Relaxed surfaces of Bi2TiO5 (Cmc21)

Miller indices refer to the conventional cell with roughly a = 16.1 Å, b = 5.6 Å, c = 5.5 Å. A slab's termination, or an adsorbate's site, needn't be the most stable one. Unless it was free, the lattice is the bulk crystal's, which may come from another functional.

A (310) slab (12 Bi, 30 O and 6 Ti atoms), relaxed in r2SCAN with the first 18 atoms held:
48
Lattice="5.565 0 0 0 11.5796 0 0 0 27.3109" pbc="T T F"
O 4.592 1.624 11.205
O 1.809 9.956 12.252
O 5.559 6.635 12.626
Bi 3.955 5.083 12.831
Ti 4.222 1.252 12.916
O 2.776 6.88 12.858
Bi 3.955 8.884 12.892
O 2.487 1.713 13.354
O 4.592 11.141 13.377
O 1.809 4.499 13.934
O 5.269 2.347 13.957
Ti 1.439 2.809 14.395
Bi 1.173 6.756 14.419
O 5.559 8.76 14.453
Bi 1.173 10.557 14.48
O 2.776 9.005 14.685
O 4.592 5.684 15.059
O 1.809 2.436 16.106
O 4.465 9.312 7.542
O 0 2.759 8.917
O 2.924 2.799 8.947
Bi 4.25 4.612 9.026
Ti 4.306 8.889 9.118
Bi 4.126 1.04 9.169
O 4.932 7.161 9.585
O 2.482 9.096 9.685
O 2.105 0.453 10.086
O 5.275 10.166 10.182
Bi 1.423 2.819 10.509
Ti 1.504 10.362 10.511
O 0.151 4.744 10.622
O 2.892 4.853 10.702
Bi 1.135 6.646 10.722
Bi 3.917 8.994 16.589
O 0.11 10.787 16.609
O 2.933 10.896 16.689
Bi 4.205 1.241 16.802
Ti 4.286 5.278 16.8
O 2.493 5.474 17.129
O 4.888 3.607 17.225
O 5.265 6.544 17.626
O 2.15 8.479 17.726
Bi 1.343 3.021 18.142
Ti 1.524 6.751 18.193
Bi 1.468 11.028 18.285
O 0.142 1.261 18.364
O 2.783 1.301 18.394
O 1.683 6.328 19.769

A (100) slab (16 Bi, 40 O and 8 Ti atoms), relaxed in r2SCAN with the first 28 atoms held:
64
Lattice="5.565 0 0 0 11.1974 0 0 0 30.6449" pbc="T T F"
O 1.809 1.982 12.327
O 4.592 3.617 12.327
O 1.809 7.581 12.327
O 4.592 9.215 12.327
O 5.269 0.437 13.825
Ti 1.439 1.073 13.825
Ti 4.222 4.525 13.825
O 2.487 5.161 13.825
O 5.269 6.036 13.825
Ti 1.439 6.672 13.825
Ti 4.222 10.124 13.825
O 2.487 10.76 13.825
O 1.809 1.982 15.322
O 4.592 3.617 15.322
O 1.809 7.581 15.322
O 4.592 9.215 15.322
Bi 3.955 1.646 16.524
Bi 1.173 3.953 16.524
Bi 3.955 7.245 16.524
Bi 1.173 9.552 16.524
O 5.559 2.631 17.742
O 2.776 2.968 17.742
O 5.559 8.229 17.742
O 2.776 8.567 17.742
O 2.776 0.169 17.88
O 5.559 5.43 17.88
O 2.776 5.768 17.88
O 5.559 11.029 17.88
O 4.335 7.051 7.787
O 1.551 9.744 7.788
Bi 0.998 0.647 8.402
Bi 3.781 4.951 8.401
Bi 0.81 7.142 8.407
Bi 3.592 9.654 8.408
O 2.841 0.367 9.344
O 0.06 5.231 9.343
O 0.183 2.399 9.814
O 2.966 3.199 9.813
O 2.624 5.92 9.833
O 5.406 10.875 9.833
O 0.036 8.091 10.085
O 2.819 8.705 10.085
Bi 3.989 1.717 10.941
Bi 1.207 3.881 10.94
Bi 3.785 7.193 11.234
Bi 1.002 9.602 11.233
Bi 4.043 4.273 18.996
Bi 4.07 9.822 19.01
Bi 1.413 1.104 19.212
Bi 1.115 6.721 19.205
O 3.062 2.217 20.42
O 0.614 4.863 20.433
O 4.921 7.709 20.395
O 2.05 10.415 20.352
Ti 2.181 10.164 22.149
Ti 3.071 2.403 22.185
Ti 0.367 4.581 22.196
Ti 4.993 7.973 22.159
O 4.664 3.294 22.422
O 3.412 8.867 22.461
O 0.621 9.307 22.545
O 2.617 0.667 22.739
O 1.882 3.695 22.692
O 5.469 6.288 22.783

A (010) slab (16 Bi, 40 O and 8 Ti atoms), relaxed in r2SCAN with the first 26 atoms held:
64
Lattice="5.565 0 0 0 15.9449 0 0 0 27.0621" pbc="T T F"
O 1.809 1.498 11.314
O 1.809 14.447 11.314
O 2.487 7.972 11.694
O 5.559 3.917 11.963
O 5.559 12.028 11.963
O 2.776 3.917 12.3
O 2.776 12.028 12.3
O 5.269 7.972 12.569
O 4.592 1.498 12.949
O 4.592 14.447 12.949
Ti 1.439 7.972 13.205
Bi 1.173 2.7 13.285
Bi 1.173 13.245 13.285
Bi 3.955 5.273 13.777
Bi 3.955 10.672 13.777
Ti 4.222 0 13.857
O 1.809 6.475 14.113
O 1.809 9.47 14.113
O 2.487 0 14.493
O 5.559 4.055 14.762
O 5.559 11.889 14.762
O 2.776 4.055 15.1
O 2.776 11.889 15.1
O 5.269 0 15.368
O 4.592 6.475 15.748
O 4.592 9.47 15.748
O 4.256 1.592 7.503
O 4.256 14.353 7.503
Bi 3.955 3.668 7.723
Bi 3.955 12.277 7.723
Ti 4.079 0 8.345
O 2.385 0 8.97
O 5.561 3.816 8.976
O 5.561 12.129 8.976
O 2.748 3.737 9.368
O 2.748 12.208 9.368
O 5.124 0 9.864
O 4.754 6.466 10.205
O 4.754 9.479 10.205
Ti 1.324 0 10.422
Bi 0.926 5.068 10.356
Bi 0.926 10.877 10.356
Bi 3.842 2.58 11.004
Ti 4.27 7.972 11.042
Bi 3.842 13.364 11.004
Ti 1.487 0 16.02
Bi 1.059 5.392 16.059
Bi 1.059 10.553 16.059
Ti 4.106 7.972 16.64
Bi 3.708 2.904 16.706
Bi 3.708 13.041 16.706
O 1.972 1.506 16.857
O 1.972 14.439 16.857
O 2.341 7.972 17.198
O 5.53 4.236 17.694
O 5.53 11.709 17.694
O 2.779 4.156 18.086
O 5.167 7.972 18.092
O 2.779 11.789 18.086
Ti 1.297 7.972 18.717
Bi 1.173 4.305 19.339
Bi 1.173 11.64 19.339
O 1.474 6.38 19.559
O 1.474 9.565 19.559

A (110) slab (8 Bi, 20 O and 4 Ti atoms), relaxed in r2SCAN with the first 14 atoms held:
32
Lattice="5.565 0 0 0 8.4496 0 0 0 25.6529" pbc="T T F"
Bi 3.955 2.165 10.844
Ti 1.439 7.878 11.198
O 5.559 3.64 11.369
O 1.809 1.142 11.559
O 2.776 3.752 11.688
Bi 3.955 5.52 12.633
O 1.809 6.766 12.551
Bi 1.173 2.929 13.02
O 4.592 1.684 13.101
O 5.559 4.698 13.965
O 4.592 7.307 14.094
O 2.776 4.81 14.283
Ti 4.222 0.572 14.455
Bi 1.173 6.284 14.809
Bi 4.334 4.081 7.463
O 4.615 6.062 8.02
O 0.533 3.514 8.31
O 4.241 0.656 8.531
Ti 4.208 7.522 9.12
O 3.241 3.66 9.198
Bi 1.399 4.645 9.84
O 2.523 7.216 9.881
O 5.294 7.505 10.66
O 2.511 0.945 14.993
O 5.306 1.234 15.772
Bi 4.181 3.805 15.813
Ti 1.425 0.927 16.533
O 0.459 4.79 16.455
O 1.458 7.793 17.122
O 3.315 4.935 17.343
O 1.832 2.388 17.633
Bi 1.551 4.369 18.19
